Relaxed structures from a DFT study of the Os vacancy on Si-terminated CsCl-type OsSi(111)

They can include metastable forms and reference structures, such as a clean host or a free molecule. Learned potentials proposed many of the starting structures, and made any amorphous part.

A slab (Os44Si54), relaxed in r2SCAN with the first 45 atoms held:
98
Lattice="12.4559 0 0 6.228 10.7871 0 0 0 23" pbc="T T F"
Si 0 0 6.5
Si 4.152 0 6.5
Si 8.304 0 6.5
Si 2.076 3.596 6.5
Si 6.228 3.596 6.5
Si 10.38 3.596 6.5
Si 4.152 7.191 6.5
Si 8.304 7.191 6.5
Si 12.456 7.191 6.5
Os 2.076 1.199 7.347
Os 6.228 1.199 7.347
Os 10.38 1.199 7.347
Os 4.152 4.794 7.347
Os 8.304 4.794 7.347
Os 12.456 4.794 7.347
Os 6.228 8.39 7.347
Os 10.38 8.39 7.347
Os 14.532 8.39 7.347
Si 4.152 2.397 8.195
Si 8.304 2.397 8.195
Si 12.456 2.397 8.195
Si 6.228 5.993 8.195
Si 10.38 5.993 8.195
Si 14.532 5.993 8.195
Si 8.304 9.589 8.195
Si 12.456 9.589 8.195
Si 16.608 9.589 8.195
Os 0 0 9.043
Os 4.152 0 9.043
Os 8.304 0 9.043
Os 2.076 3.596 9.043
Os 6.228 3.596 9.043
Os 10.38 3.596 9.043
Os 4.152 7.191 9.043
Os 8.304 7.191 9.043
Os 12.456 7.191 9.043
Si 2.076 1.199 9.89
Si 6.228 1.199 9.89
Si 10.38 1.199 9.89
Si 4.152 4.794 9.89
Si 8.304 4.794 9.89
Si 12.456 4.794 9.89
Si 6.228 8.39 9.89
Si 10.38 8.39 9.89
Si 14.532 8.39 9.89
Os 12.456 2.388 10.745
Os 10.376 5.99 10.742
Os 14.536 5.991 10.742
Os 8.296 9.593 10.745
Os 12.456 9.593 10.742
Os 16.616 9.593 10.745
Os 4.133 2.386 10.765
Os 8.322 2.386 10.765
Os 6.228 6.014 10.765
Si 6.228 3.596 11.614
Si 10.4 3.606 11.613
Si 14.511 3.606 11.613
Si 8.323 7.204 11.613
Si 12.456 7.191 11.588
Si 16.588 7.204 11.613
Si 10.379 10.764 11.613
Si 14.533 10.764 11.613
Si 0 0 11.701
Os 6.228 1.192 12.414
Os 4.146 4.797 12.414
Os 8.309 4.797 12.414
Os 12.456 4.787 12.395
Os 10.374 8.393 12.395
Os 14.538 8.393 12.395
Os 2.027 1.17 12.476
Os 10.429 1.17 12.476
Os 6.228 8.447 12.476
Si 4.211 2.431 13.319
Si 8.244 2.432 13.319
Si 12.456 2.381 13.283
Si 6.228 5.924 13.319
Si 8.29 9.596 13.283
Si 16.622 9.596 13.283
Si 10.381 5.993 13.467
Si 14.531 5.994 13.467
Si 12.456 9.587 13.467
Os 12.456 7.191 14.036
Os 6.228 3.596 14.083
Os 10.407 3.616 14.093
Os 14.505 3.616 14.093
Os 8.335 7.205 14.093
Os 16.577 7.205 14.093
Os 10.384 10.754 14.093
Os 14.528 10.753 14.093
Si 6.228 1.16 14.894
Si 4.118 4.814 14.894
Si 8.338 4.814 14.894
Si 12.456 4.852 14.892
Si 10.43 8.361 14.892
Si 14.482 8.361 14.892
Si 2.599 1.5 14.965
Si 9.857 1.5 14.965
Si 6.228 7.786 14.965

A slab (Os44Si54), relaxed in r2SCAN with the first 45 atoms held:
98
Lattice="12.4559 0 0 6.228 10.7871 0 0 0 23" pbc="T T F"
Si 0 0 6.5
Si 4.152 0 6.5
Si 8.304 0 6.5
Si 2.076 3.596 6.5
Si 6.228 3.596 6.5
Si 10.38 3.596 6.5
Si 4.152 7.191 6.5
Si 8.304 7.191 6.5
Si 12.456 7.191 6.5
Os 2.076 1.199 7.347
Os 6.228 1.199 7.347
Os 10.38 1.199 7.347
Os 4.152 4.794 7.347
Os 8.304 4.794 7.347
Os 12.456 4.794 7.347
Os 6.228 8.39 7.347
Os 10.38 8.39 7.347
Os 14.532 8.39 7.347
Si 4.152 2.397 8.195
Si 8.304 2.397 8.195
Si 12.456 2.397 8.195
Si 6.228 5.993 8.195
Si 10.38 5.993 8.195
Si 14.532 5.993 8.195
Si 8.304 9.589 8.195
Si 12.456 9.589 8.195
Si 16.608 9.589 8.195
Os 0 0 9.043
Os 4.152 0 9.043
Os 8.304 0 9.043
Os 2.076 3.596 9.043
Os 6.228 3.596 9.043
Os 10.38 3.596 9.043
Os 4.152 7.191 9.043
Os 8.304 7.191 9.043
Os 12.456 7.191 9.043
Si 2.076 1.199 9.89
Si 6.228 1.199 9.89
Si 10.38 1.199 9.89
Si 4.152 4.794 9.89
Si 8.304 4.794 9.89
Si 12.456 4.794 9.89
Si 6.228 8.39 9.89
Si 10.38 8.39 9.89
Si 14.532 8.39 9.89
Os 4.153 2.403 10.748
Os 8.315 2.392 10.736
Os 12.455 2.398 10.735
Os 10.39 5.986 10.736
Os 14.536 5.99 10.737
Os 8.3 9.585 10.748
Os 16.612 9.587 10.737
Os 6.188 6.016 10.766
Os 12.454 9.59 10.752
Si 8.296 -0.001 11.614
Si 6.246 3.571 11.619
Si 10.38 3.596 11.588
Si 8.335 7.188 11.619
Si 12.453 7.199 11.614
Si 16.581 7.207 11.623
Si 10.421 10.764 11.636
Si 12.446 0.019 11.69
Si 14.511 3.595 11.69
Os 2.086 1.193 12.431
Os 6.237 1.208 12.418
Os 10.407 1.184 12.434
Os 8.272 4.813 12.382
Os 12.483 4.778 12.434
Os 10.376 8.377 12.418
Os 14.537 8.387 12.403
Os 4.089 4.773 12.478
Os 6.215 8.456 12.478
Si 12.546 2.344 13.27
Si 4.14 2.405 13.291
Si 6.282 5.962 13.263
Si 14.518 5.968 13.261
Si 8.292 9.595 13.291
Si 16.622 9.613 13.261
Si 12.445 9.595 13.499
Si 8.293 2.393 13.555
Si 10.379 6.005 13.556
Os 10.327 3.627 14.022
Os 4.115 0.022 14.107
Os 6.225 3.569 14.103
Os 8.326 7.207 14.103
Os 12.481 7.168 14.079
Os 16.542 7.23 14.131
Os 14.565 10.778 14.079
Si 6.249 1.131 14.909
Si 1.89 1.307 14.884
Si 8.329 4.78 14.854
Si 4.589 5.064 14.943
Si 6.213 7.877 14.943
Si 10.449 8.406 14.909
Si 14.473 8.424 14.912
Si 10.341 1.327 14.991
Si 12.326 4.764 14.99
Os 12.393 2.434 15.538
